Relaxed structures from a DFT study of the ligand transfer F* + HCl → Cl* + HF, which hands Cl to a top Al atom (originally bonded to 5 F) on α-AlF3(11-20)

They can include metastable forms and reference structures, such as a clean host or a free molecule. Learned potentials proposed many of the starting structures, and made any amorphous part.

A slab (32 Al and 96 F atoms), relaxed in r2SCAN+rVV10 with the first 20 atoms held:
128
Lattice="11.8504 0 0 4.3882 11.694 0 0 0 22.5" pbc="T T F"
F 0.965 1.328 6.005
F 8.915 1.521 6.021
F 5.028 4.251 6.005
F 12.96 4.435 6.013
F 9.062 7.156 6.022
F 5.164 7.356 6.008
F 13.143 10.1 6.006
F 9.213 10.267 6
F 6.961 2.878 6.901
F 11.018 5.801 6.902
F 15.077 8.724 6.902
F 7.287 11.648 6.902
Al 1.901 1.391 7.354
Al 7.961 1.445 7.357
Al 5.964 4.315 7.354
Al 12.016 4.366 7.356
Al 10.017 7.234 7.358
Al 4.225 7.288 7.355
Al 8.283 10.21 7.353
Al 14.081 10.161 7.355
F 12.882 2.877 7.973
F 5.094 5.802 7.972
F 9.154 8.725 7.973
F 13.212 11.648 7.974
F 6.494 0.763 8.127
F 3.365 2.068 8.13
F 10.551 3.69 8.133
F 7.427 4.993 8.131
F 2.761 6.608 8.129
F 11.483 7.913 8.131
F 6.82 9.534 8.131
F 15.545 10.841 8.128
F 1.314 0.501 8.757
F 8.543 2.333 8.762
F 5.372 3.424 8.755
F 12.601 5.255 8.759
F 9.437 6.347 8.764
F 4.814 8.178 8.757
F 13.491 9.27 8.756
F 8.873 11.102 8.753
F 10.856 1.419 9.236
F 3.061 4.337 9.236
F 7.126 7.266 9.237
F 11.181 10.184 9.235
Al 3.949 2.849 9.665
Al 9.969 2.908 9.668
Al 8.01 5.775 9.668
Al 14.027 5.827 9.665
Al 12.067 8.695 9.666
Al 6.237 8.754 9.666
Al 16.128 11.623 9.665
Al 10.297 11.675 9.663
F 4.93 1.415 10.12
F 8.987 4.34 10.127
F 13.05 7.263 10.123
F 5.256 10.187 10.122
F 7.318 0.605 10.568
F 2.546 2.223 10.579
F 11.373 3.533 10.581
F 6.599 5.151 10.57
F 3.587 6.451 10.569
F 10.665 8.07 10.581
F 7.641 9.38 10.58
F 14.718 10.998 10.568
F 0.514 0.764 11.153
F 9.348 2.069 11.154
F 4.572 3.686 11.152
F 13.404 4.992 11.154
F 8.632 6.611 11.156
F 5.615 7.916 11.153
F 12.69 9.533 11.152
F 9.672 10.839 11.151
F 6.959 2.878 11.595
F 11.018 5.802 11.616
F 15.078 8.725 11.594
F 7.287 11.648 11.613
Al 1.919 1.388 12.068
Al 7.937 1.443 12.055
Al 5.98 4.312 12.056
Al 11.999 4.368 12.069
Al 10.038 7.235 12.069
Al 4.206 7.29 12.056
Al 8.268 10.215 12.068
Al 14.099 10.159 12.055
F 12.885 2.878 12.495
F 5.092 5.801 12.489
F 9.153 8.726 12.495
F 13.212 11.648 12.488
F 6.508 0.87 12.954
F 3.34 1.962 12.981
F 10.578 3.793 12.983
F 7.408 4.885 12.957
F 2.777 6.717 12.956
F 11.459 7.809 12.984
F 6.847 9.64 12.982
F 15.528 10.732 12.955
F 1.329 0.608 13.602
F 8.514 2.224 13.593
F 5.402 3.53 13.593
F 12.589 5.148 13.604
F 9.448 6.456 13.605
F 4.783 8.073 13.593
F 13.522 9.377 13.592
F 8.858 10.996 13.602
F 10.851 1.416 13.753
F 3.067 4.34 13.755
F 7.118 7.262 13.753
F 11.186 10.187 13.753
Al 3.942 2.857 14.376
Al 9.974 2.897 14.376
Al 2.207 5.833 14.368
Al 7.98 5.771 14.368
Al 6.243 8.745 14.376
Al 12.063 8.706 14.377
Al 16.099 11.617 14.366
Al 10.327 11.68 14.366
F 4.935 1.416 14.826
F 8.983 4.339 14.825
F 13.054 7.263 14.826
F 5.252 10.188 14.825
F 6.907 0.079 15.691
F 3.024 2.812 15.738
F 10.889 2.938 15.741
F 7.017 5.682 15.697
F 3.174 5.924 15.694
F 11.15 8.667 15.743
F 7.158 8.786 15.74
F 15.131 11.525 15.692

A slab (32 Al, 1 Cl, 96 F and 1 H atoms), relaxed in r2SCAN+rVV10 with the first 20 atoms held:
130
Lattice="11.8504 0 0 4.3882 11.694 0 0 0 22.5" pbc="T T F"
F 0.965 1.328 6.005
F 8.915 1.521 6.021
F 5.028 4.251 6.005
F 12.96 4.435 6.013
F 9.062 7.156 6.022
F 5.164 7.356 6.008
F 13.143 10.1 6.006
F 9.213 10.267 6
F 6.961 2.878 6.901
F 11.018 5.801 6.902
F 15.077 8.724 6.902
F 7.287 11.648 6.902
Al 1.901 1.391 7.354
Al 7.961 1.445 7.357
Al 5.964 4.315 7.354
Al 12.016 4.366 7.356
Al 10.017 7.234 7.358
Al 4.225 7.288 7.355
Al 8.283 10.21 7.353
Al 14.081 10.161 7.355
F 12.884 2.878 7.973
F 5.095 5.801 7.973
F 9.152 8.724 7.972
F 13.21 11.648 7.973
F 6.496 0.767 8.134
F 10.552 3.684 8.134
F 7.433 5.005 8.112
F 2.768 6.613 8.14
F 11.485 7.918 8.12
F 15.543 10.84 8.141
F 3.36 2.058 8.151
F 6.823 9.542 8.155
F 12.604 5.263 8.744
F 1.315 0.504 8.763
F 8.538 2.33 8.766
F 5.378 3.419 8.753
F 9.447 6.349 8.764
F 4.806 8.18 8.759
F 13.492 9.269 8.755
F 8.873 11.103 8.755
F 10.853 1.412 9.246
F 3.071 4.334 9.222
F 7.124 7.277 9.236
F 11.179 10.185 9.227
Al 3.955 2.852 9.672
Al 9.962 2.903 9.668
Al 8.017 5.787 9.651
Al 14.026 5.822 9.662
Al 6.218 8.747 9.689
Al 12.067 8.695 9.658
Al 16.135 11.626 9.682
Al 10.296 11.672 9.665
F 4.938 1.417 10.126
F 8.98 4.342 10.119
F 13.043 7.26 10.119
F 5.251 10.188 10.141
F 6.595 5.161 10.527
F 7.312 0.585 10.59
F 2.581 2.239 10.641
F 11.365 3.511 10.581
F 3.56 6.418 10.622
F 10.656 8.081 10.562
F 7.615 9.391 10.61
F 14.726 10.981 10.578
F 4.591 3.696 11.147
F 13.392 4.957 11.101
F 8.616 6.633 11.141
F 12.678 9.542 11.145
F 0.545 0.775 11.17
F 9.349 2.061 11.156
F 5.567 7.901 11.162
F 9.667 10.839 11.157
F 6.984 2.871 11.547
F 10.967 5.785 11.537
F 15.02 8.666 11.641
F 7.32 11.689 11.694
Al 6.028 4.322 12.004
Al 11.984 4.387 12.04
Al 10.045 7.233 12.046
Al 1.93 1.423 12.127
Al 7.939 1.438 12.06
Al 4.165 7.243 12.12
Al 14.089 10.143 12.058
Al 8.272 10.214 12.082
F 12.883 2.908 12.518
F 5.132 5.783 12.506
F 9.171 8.728 12.492
F 13.217 11.648 12.497
F 7.467 4.899 12.894
F 11.493 7.793 12.942
F 15.542 10.712 12.926
F 6.51 0.892 13.008
F 10.601 3.796 13.015
F 6.864 9.645 13.019
F 3.297 2.027 13.147
F 2.829 6.627 13.125
F 12.569 5.295 13.432
F 5.515 3.488 13.517
F 1.312 0.621 13.641
F 8.509 2.242 13.587
F 9.464 6.457 13.58
F 4.8 8.097 13.589
F 13.509 9.387 13.597
F 8.869 10.967 13.626
F 10.854 1.415 13.744
F 7.15 7.278 13.784
F 11.218 10.204 13.765
F 3.092 4.315 13.952
Al 7.996 5.761 14.338
Al 16.063 11.598 14.348
Al 4.135 2.945 14.438
Al 9.966 2.889 14.39
Al 6.24 8.746 14.396
Al 12.046 8.679 14.36
Al 10.317 11.654 14.39
Al 13.901 5.745 14.568
F 9.018 4.367 14.825
F 5.254 10.203 14.838
F 4.861 1.371 14.872
F 13.12 7.349 14.911
F 6.951 5.572 15.602
F 10.97 8.532 15.6
F 15.03 11.426 15.617
F 6.795 0.011 15.783
F 13.292 4.851 15.829
F 7.06 8.733 15.821
F 10.691 2.747 15.853
F 4.274 3.542 16.009
Cl 3.93 6.37 15.991
H 4.19 5.055 16.179

A slab (32 Al, 1 Cl, 96 F and 1 H atoms), relaxed in r2SCAN+rVV10 with the first 20 atoms held:
130
Lattice="11.8504 0 0 4.3882 11.694 0 0 0 22.5" pbc="T T F"
F 0.965 1.328 6.005
F 8.915 1.521 6.021
F 5.028 4.251 6.005
F 12.96 4.435 6.013
F 9.062 7.156 6.022
F 5.164 7.356 6.008
F 13.143 10.1 6.006
F 9.213 10.267 6
F 6.961 2.878 6.901
F 11.018 5.801 6.902
F 15.077 8.724 6.902
F 7.287 11.648 6.902
Al 1.901 1.391 7.354
Al 7.961 1.445 7.357
Al 5.964 4.315 7.354
Al 12.016 4.366 7.356
Al 10.017 7.234 7.358
Al 4.225 7.288 7.355
Al 8.283 10.21 7.353
Al 14.081 10.161 7.355
F 12.88 2.877 7.973
F 5.096 5.801 7.971
F 9.156 8.726 7.974
F 13.213 11.648 7.973
F 6.497 0.768 8.139
F 3.365 2.076 8.129
F 10.55 3.688 8.133
F 7.425 4.982 8.145
F 2.765 6.615 8.139
F 11.484 7.916 8.131
F 6.817 9.525 8.112
F 15.546 10.84 8.124
F 8.874 11.107 8.748
F 1.314 0.501 8.756
F 8.539 2.333 8.765
F 5.378 3.427 8.759
F 12.61 5.254 8.76
F 9.438 6.345 8.766
F 4.811 8.18 8.751
F 13.495 9.272 8.758
F 10.848 1.412 9.232
F 3.072 4.348 9.244
F 7.125 7.251 9.225
F 11.186 10.191 9.237
Al 3.955 2.857 9.668
Al 9.965 2.901 9.667
Al 8.012 5.77 9.674
Al 14.033 5.835 9.674
Al 6.24 8.747 9.652
Al 12.069 8.701 9.664
Al 16.128 11.616 9.659
Al 10.29 11.675 9.671
F 4.925 1.419 10.126
F 8.994 4.337 10.131
F 13.045 7.265 10.125
F 5.259 10.183 10.114
F 7.656 9.369 10.537
F 7.301 0.613 10.593
F 2.536 2.237 10.56
F 11.376 3.526 10.57
F 6.624 5.148 10.617
F 3.579 6.453 10.602
F 10.664 8.075 10.576
F 14.723 10.993 10.572
F 0.499 0.768 11.145
F 5.62 7.896 11.122
F 9.657 10.828 11.142
F 9.34 2.065 11.159
F 4.588 3.69 11.163
F 13.404 4.997 11.159
F 8.632 6.606 11.163
F 12.689 9.536 11.155
F 11.016 5.802 11.609
F 15.064 8.718 11.593
F 7.267 11.644 11.563
F 6.97 2.89 11.655
Al 1.917 1.383 12.036
Al 8.232 10.2 12.048
Al 7.937 1.436 12.079
Al 5.98 4.32 12.099
Al 11.995 4.362 12.052
Al 10.04 7.245 12.058
Al 4.23 7.315 12.077
Al 14.105 10.156 12.057
F 12.888 2.876 12.485
F 5.1 5.813 12.516
F 9.136 8.718 12.486
F 13.222 11.643 12.494
F 3.348 1.96 12.933
F 6.792 9.601 12.892
F 6.52 0.863 12.999
F 10.58 3.774 12.967
F 2.822 6.73 13.021
F 11.455 7.815 12.986
F 15.543 10.71 12.968
F 7.371 4.887 13.082
F 4.831 8.156 13.544
F 8.82 11.033 13.539
F 1.348 0.608 13.577
F 8.54 2.2 13.617
F 5.37 3.529 13.626
F 12.567 5.144 13.593
F 9.474 6.457 13.6
F 13.511 9.391 13.601
F 10.873 1.395 13.758
F 3.058 4.342 13.755
F 11.14 10.168 13.764
F 7.085 7.213 13.885
Al 3.893 2.828 14.357
Al 10.008 2.878 14.371
Al 8.066 5.788 14.438
Al 14.021 5.812 14.373
Al 12.053 8.716 14.379
Al 6.336 8.785 14.437
Al 16.135 11.609 14.357
Al 10.264 11.653 14.374
F 4.89 1.409 14.83
F 9.018 4.307 14.831
F 13.049 7.265 14.811
F 5.33 10.233 14.867
F 7.698 9.223 15.299
F 6.794 0.024 15.737
F 2.912 2.743 15.676
F 10.944 2.929 15.724
F 15.16 11.472 15.683
F 2.991 5.799 15.801
F 11.248 8.7 15.809
F 7.462 5.898 15.969
Cl 5.382 7.703 16.469
H 4.303 8.403 16.551

A slab (32 Al, 1 Cl and 95 F atoms), relaxed in r2SCAN+rVV10 with the first 20 atoms held:
128
Lattice="11.8504 0 0 4.3882 11.694 0 0 0 22.5" pbc="T T F"
F 0.965 1.328 6.005
F 8.915 1.521 6.021
F 5.028 4.251 6.005
F 12.96 4.435 6.013
F 9.062 7.156 6.022
F 5.164 7.356 6.008
F 13.143 10.1 6.006
F 9.213 10.267 6
F 6.961 2.878 6.901
F 11.018 5.801 6.902
F 15.077 8.724 6.902
F 7.287 11.648 6.902
Al 1.901 1.391 7.354
Al 7.961 1.445 7.357
Al 5.964 4.315 7.354
Al 12.016 4.366 7.356
Al 10.017 7.234 7.358
Al 4.225 7.288 7.355
Al 8.283 10.21 7.353
Al 14.081 10.161 7.355
F 12.882 2.877 7.973
F 5.094 5.802 7.972
F 9.154 8.725 7.973
F 13.212 11.648 7.973
F 6.495 0.765 8.131
F 3.366 2.07 8.125
F 10.552 3.689 8.133
F 7.426 4.99 8.135
F 2.76 6.609 8.125
F 11.483 7.915 8.13
F 6.821 9.532 8.129
F 15.545 10.84 8.127
F 1.312 0.5 8.755
F 8.543 2.333 8.764
F 5.374 3.424 8.755
F 12.602 5.256 8.758
F 9.435 6.347 8.765
F 4.812 8.179 8.756
F 13.493 9.271 8.757
F 8.875 11.102 8.754
F 10.853 1.417 9.236
F 3.064 4.34 9.231
F 7.123 7.26 9.237
F 11.184 10.188 9.238
Al 3.949 2.851 9.662
Al 9.97 2.907 9.669
Al 8.009 5.772 9.671
Al 14.029 5.829 9.662
Al 12.069 8.697 9.666
Al 6.237 8.751 9.664
Al 16.127 11.62 9.663
Al 10.297 11.677 9.666
F 4.928 1.417 10.12
F 8.989 4.339 10.128
F 13.05 7.263 10.121
F 5.256 10.186 10.121
F 7.312 0.609 10.582
F 2.539 2.223 10.563
F 11.377 3.532 10.578
F 6.605 5.147 10.585
F 3.587 6.455 10.566
F 10.663 8.072 10.577
F 7.645 9.372 10.574
F 14.719 10.997 10.572
F 0.51 0.764 11.15
F 4.572 3.688 11.15
F 5.614 7.913 11.149
F 9.344 2.07 11.157
F 13.41 4.992 11.151
F 8.632 6.608 11.158
F 12.69 9.535 11.154
F 9.672 10.84 11.153
F 6.956 2.878 11.62
F 11.023 5.803 11.608
F 15.074 8.726 11.595
F 7.282 11.64 11.594
Al 1.921 1.385 12.052
Al 7.94 1.444 12.069
Al 5.972 4.312 12.071
Al 12.006 4.37 12.066
Al 10.04 7.235 12.064
Al 4.205 7.293 12.054
Al 8.265 10.212 12.061
Al 14.099 10.159 12.061
F 12.892 2.877 12.488
F 5.084 5.802 12.492
F 9.154 8.725 12.491
F 13.214 11.647 12.495
F 3.36 1.952 12.939
F 6.519 0.869 12.984
F 10.583 3.797 12.973
F 7.388 4.883 12.994
F 2.773 6.716 12.952
F 11.463 7.808 12.975
F 6.844 9.636 12.973
F 15.525 10.733 12.967
F 1.344 0.602 13.588
F 8.532 2.222 13.603
F 5.374 3.531 13.603
F 12.591 5.158 13.6
F 9.453 6.456 13.6
F 4.785 8.087 13.58
F 13.516 9.375 13.597
F 8.848 10.996 13.597
F 10.865 1.42 13.749
F 3.039 4.324 13.741
F 7.109 7.254 13.766
F 11.184 10.186 13.763
Al 3.908 2.833 14.362
Al 9.996 2.904 14.373
Al 2.218 5.831 14.373
Al 7.997 5.778 14.385
Al 6.247 8.748 14.374
Al 12.054 8.699 14.374
Al 16.116 11.626 14.367
Al 10.307 11.671 14.38
F 4.924 1.419 14.831
F 8.997 4.338 14.824
F 13.056 7.256 14.829
F 5.256 10.189 14.829
F 2.886 2.692 15.645
F 6.832 0.028 15.744
F 10.94 2.972 15.718
F 11.123 8.626 15.726
F 7.191 8.821 15.718
F 15.169 11.562 15.711
F 7.107 5.736 15.766
Cl 3.508 5.949 16.033
